Relaxed structures: Ni3Sn4 with Pt on 1 of 9 Ni sites and Al on 6 of 12 Sn sites

The cell and atoms relaxed within their starting symmetry. The learned potential PET-MAD chose the sites of any additives.

The crystal (Al6Ni8PtSn6), relaxed in r2SCAN:
{"group": "P-1", "cell": {"a": 6.385, "b": 6.84, "c": 8.486, "alpha": 74.35, "beta": 74.08, "gamma": 79.21}, "sites": [["Al", "2i", 0.0653, 0.1465, 0.1767], ["Al", "2i", 0.2693, 0.5163, 0.164], ["Al", "2i", 0.3117, 0.3835, 0.7682], ["Ni", "2i", 0.0036, 0.1715, 0.8916], ["Ni", "2i", 0.3292, 0.1693, 0.3293], ["Ni", "2i", 0.3318, 0.8357, 0.2278], ["Ni", "2i", 0.3465, 0.4905, 0.4341], ["Pt", "1c", 0, 0.5, 0], ["Sn", "2i", 0.0433, 0.2639, 0.5734], ["Sn", "2i", 0.3471, 0.8129, 0.5426], ["Sn", "2i", 0.367, 0.9203, 0.903]]}
